Relaxed point defects in GaSiAsO6 (P312)

Each is one defect in a periodic cell, named by the atoms that it adds and removes. Nearby atoms may have rearranged, and its site needn't be the most stable one. Unless it was free, the lattice is the bulk crystal's, which may come from another functional.

One O vacancy (As12Ga12O71Si12), relaxed in r2SCAN:
107
Lattice="9.3239 0 -4.2738 -4.662 8.0748 -4.2738 4.662 8.0748 4.2738" pbc="T T T"
Si 6.983 6.716 -6.406
Si 2.32 6.763 -6.406
Si 4.772 10.699 -6.21
O 5.267 4.006 -5.451
O 3.213 10.776 -5.462
O 7.814 2.626 -5.397
O 3.126 5.51 -5.436
O 7.774 5.462 -5.409
O 5.505 6.636 -5.431
O 0.852 6.679 -5.417
O 7.681 8.024 -5.432
O -1.651 8.058 -5.414
O 3.018 8.084 -5.438
O 5.513 9.439 -5.363
O 0.834 9.553 -5.439
O 7.875 10.663 -5.429
O 7.803 13.557 -5.417
O 5.412 12.004 -5.315
Ga 6.822 4.048 -4.386
Ga 2.324 4.036 -4.268
Ga 0.012 8.075 -4.275
Ga 6.996 12.113 -4.26
Ga 4.662 8.037 -4.232
Ga 9.312 8.06 -4.247
O 8.565 1.539 -3.087
O 6.156 2.657 -3.132
O 3.983 4.011 -3.119
O 1.521 5.471 -3.1
O 6.192 5.467 -3.132
O -0.862 6.633 -3.103
O 3.801 6.646 -3.122
O 8.442 6.699 -3.141
O -3.003 8.042 -3.111
O 1.656 8.04 -3.118
O 6.301 8.036 -3.095
O -0.784 9.517 -3.132
O 3.855 9.529 -3.114
O 8.495 9.523 -3.114
O 1.492 10.7 -3.114
O 6.132 10.682 -3.082
O 3.982 12.091 -3.09
O 8.624 12.087 -3.129
O 6.185 13.59 -3.103
O 8.463 14.76 -3.126
As 9.263 5.211 -2.307
As 7.014 1.385 -2.158
Si 9.29 10.749 -2.152
As 9.291 13.476 -2.164
As 2.336 1.355 -2.133
Si -0.016 2.69 -2.104
Si 4.657 2.697 -2.134
As -0.005 5.374 -2.118
As 4.664 5.383 -2.128
Si 2.324 6.725 -2.128
Si 7.018 6.715 -2.125
Si 11.614 6.69 -2.137
As -2.285 9.394 -2.135
As 2.332 9.419 -2.134
As 6.97 9.408 -2.115
As 11.635 9.403 -2.128
Si 0.02 10.77 -2.131
Si 4.657 10.77 -2.116
As -0.003 13.47 -2.119
As 4.664 13.465 -2.128
Si 2.333 14.815 -2.118
O 5.329 4.01 -1.153
O 3.139 5.487 -1.159
O 0.845 6.649 -1.151
O 10.134 6.565 -1.223
O 5.507 6.652 -1.16
O 3.004 8.041 -1.155
O 0.81 9.518 -1.155
O 10.105 9.515 -1.153
O 0.8 1.454 -1.133
O 3.182 2.626 -1.139
O 0.633 4.006 -1.091
O 7.755 5.485 -1.141
O 7.658 8.045 -1.138
O 12.301 8.037 -1.14
O 5.448 9.518 -1.125
O 3.183 10.688 -1.137
O 7.83 10.691 -1.148
O 0.684 12.087 -1.143
O 5.336 12.093 -1.136
O 3.139 13.571 -1.14
O 0.856 14.74 -1.134
Ga 9.333 7.999 -0.052
Ga 0.001 0.019 -0.01
Ga 2.363 4.05 0.017
Ga 6.996 4.102 0.01
Ga 4.654 8.064 0.016
Ga 2.33 12.105 0
O 1.606 5.46 1.111
O 10.989 8.075 1.149
O 1.47 2.616 1.211
O 4.009 4.007 1.167
O 6.187 5.504 1.178
O 3.818 6.667 1.175
O 8.471 6.661 1.169
O 1.648 8.04 1.155
O 6.316 8.056 1.174
O 3.846 9.526 1.188
O 8.524 9.529 1.168
O 1.463 10.69 1.169
O 6.129 10.707 1.188
O 3.978 12.076 1.181
O 1.515 13.549 1.162
